Relaxed crystal structures

MgBeSi (P4/nmm), relaxed in r2SCAN:
{"group": "P4/nmm", "origin": 2, "cell": {"a": 3.806, "c": 6.18}, "sites": [["Mg", "2c", 0.25, 0.25, 0.6634], ["Si", "2c", 0.25, 0.25, 0.2223], ["Be", "2a", 0.75, 0.25, 0]]}

MgCuSi (P4/nmm), relaxed in r2SCAN:
{"group": "P4/nmm", "origin": 2, "cell": {"a": 3.905, "c": 6.166}, "sites": [["Mg", "2c", 0.25, 0.25, 0.6708], ["Si", "2c", 0.25, 0.25, 0.2308], ["Cu", "2a", 0.75, 0.25, 0]]}

MgNiSi (Pnma), relaxed in r2SCAN:
{"group": "Pnma", "cell": {"a": 6.11, "b": 3.795, "c": 7.156}, "sites": [["Mg", "4c", 0.0247, 0.25, 0.1662], ["Ni", "4c", 0.2888, 0.25, 0.8549], ["Si", "4c", 0.1477, 0.25, 0.5483]]}
